Relaxed surfaces of Y2Sc2Te3Se2S2 (P-1)

Miller indices refer to the conventional cell with roughly a = 4.1 Å, b = 5.5 Å, c = 13.3 Å, alpha = 91.5°, beta = 92.6°, gamma = 89.0°. A slab's termination, or an adsorbate's site, needn't be the most stable one. Unless it was free, the lattice is the bulk crystal's, which may come from another functional.

A (011) slab (6 S, 6 Sc, 6 Se, 9 Te and 6 Y atoms), relaxed in r2SCAN:
33
Lattice="4.0874 0 0 0.6879 14.636 0 0 0 28.5068" pbc="T T F"
Se 0.309 6.008 7.703
Te 3.486 1.595 7.798
S 2.485 12.813 7.9
Y 2.344 4.449 8.658
Sc 4.535 11.57 8.702
Te 2.439 9.416 9.033
Sc 0.366 7.492 9.945
Y 2.56 14.609 9.954
Te 0.23 2.614 10.279
S 2.39 6.074 10.763
Se 4.581 12.898 10.909
Se 0.496 8.406 12.604
S 1.864 0.453 12.821
Te 3.739 3.643 13.176
Y 2.575 6.669 13.446
Sc 4.584 13.678 13.532
Te 2.528 11.693 14.253
Sc 0.471 9.708 14.975
Y 1.793 2.081 15.061
Te 0.629 5.108 15.33
S 2.503 8.298 15.686
Se 3.872 0.344 15.903
Se 4.562 10.488 17.597
S 1.977 2.676 17.744
Te 4.137 6.137 18.228
Sc 4.002 1.258 18.561
Y 2.496 8.777 18.553
Te 2.616 13.97 19.474
Y 2.024 4.301 19.849
Sc 4.608 11.816 19.805
S 2.57 10.573 20.607
Te 0.882 7.155 20.709
Se 4.059 2.742 20.804

A (01-1) slab (6 S, 6 Sc, 6 Se, 9 Te and 6 Y atoms), relaxed in r2SCAN:
33
Lattice="4.0874 0 0 0.5478 14.3867 0 0 0 28.9432" pbc="T T F"
Se 0.446 8.649 7.763
Te 4.259 12.781 7.838
S 2.374 1.933 8.137
Y 2.479 10.275 8.619
Sc 0.348 3.213 8.897
Te 2.432 5.336 9.211
Sc 0.418 7.293 10.058
Y 2.411 0.234 10.239
Te 0.885 12.188 10.477
S 2.472 8.719 10.79
Se 0.353 1.969 11.152
Se 0.4 6.499 12.769
S 2.949 14.176 13.118
Te 4.341 10.733 13.186
Y 2.42 8.264 13.54
Sc 0.385 1.238 13.784
Te 2.458 3.245 14.472
Sc 0.443 5.253 15.159
Y 3.044 12.613 15.403
S 2.515 6.701 15.825
Te 1.122 10.144 15.757
Se 0.975 14.378 16.174
Se 0.475 4.522 17.791
S 2.991 12.158 18.153
Te 0.491 8.689 18.466
Y 2.504 6.257 18.704
Sc 0.958 13.584 18.885
Te 2.483 1.155 19.733
Sc 0.48 3.278 20.046
Y 2.984 10.602 20.324
S 2.542 4.558 20.806
Te 1.204 8.096 21.105
Se 0.929 12.228 21.181

A (01-2) slab (6 S, 6 Sc, 6 Se, 9 Te and 6 Y atoms), relaxed in r2SCAN with the first 13 atoms held:
33
Lattice="4.0874 0 0 0.4778 17.146 0 0 0 28.4964" pbc="T T F"
S 2.306 3.966 11.954
S 2.259 13.18 12.238
Sc 0.274 5.209 12.925
Te 0.902 16.476 13.244
Se 4.29 10.466 13.604
Y 2.416 1.759 13.687
Te 2.318 6.864 14.248
Y 2.219 11.968 14.809
Se 0.345 3.262 14.892
Te 4.211 14.398 15.253
Sc 0.274 8.519 15.571
S 2.376 0.548 16.258
S 2.329 9.762 16.542
S 2.269 7.209 7.787
Te 0.184 2.878 8.631
Sc 4.313 8.347 8.817
Se 4.355 14.051 9.403
Y 2.257 5.119 9.506
Te 2.27 10.348 9.709
Te 3.927 0.919 10.685
Y 2.295 15.364 10.685
Se 0.223 6.69 10.752
Sc 4.31 12.007 11.154
Sc 0.326 1.721 17.343
Se 0.325 7.038 17.745
Te 0.708 12.809 17.811
Y 2.818 15.509 17.811
Te 2.365 3.38 18.788
Y 2.378 8.609 18.99
Se 0.758 16.823 19.093
Sc 0.322 5.381 19.679
Te 0.364 10.85 19.865
S 2.366 6.519 20.709

A (010) slab (4 S, 4 Sc, 4 Se, 6 Te and 4 Y atoms), relaxed in r2SCAN with the first 11 atoms held:
22
Lattice="4.0874 0 0 0.6178 13.4308 0 0 0 24.9489" pbc="T T F"
Se 4.43 9.269 10.438
Y 2.359 11.195 10.4
Se 0.415 4.431 10.549
Y 2.486 2.505 10.587
Te 0.494 0.356 11.804
S 2.469 10.612 13.145
Te 2.458 6.917 13.241
Sc 4.502 9.036 13.196
S 2.446 3.222 13.337
Sc 0.414 4.799 13.286
Te 3.804 0.048 14.678
Te 2.409 6.781 7.345
S 2.409 10.398 7.71
S 2.402 3.19 7.903
Sc 4.454 8.94 7.891
Sc 0.37 4.664 7.99
Te 4.335 13.321 9.172
Y 2.407 11.266 15.703
Y 2.428 2.572 15.888
Se 4.464 9.46 15.909
Se 0.376 4.39 16.013
Te 0.577 0.349 17.37
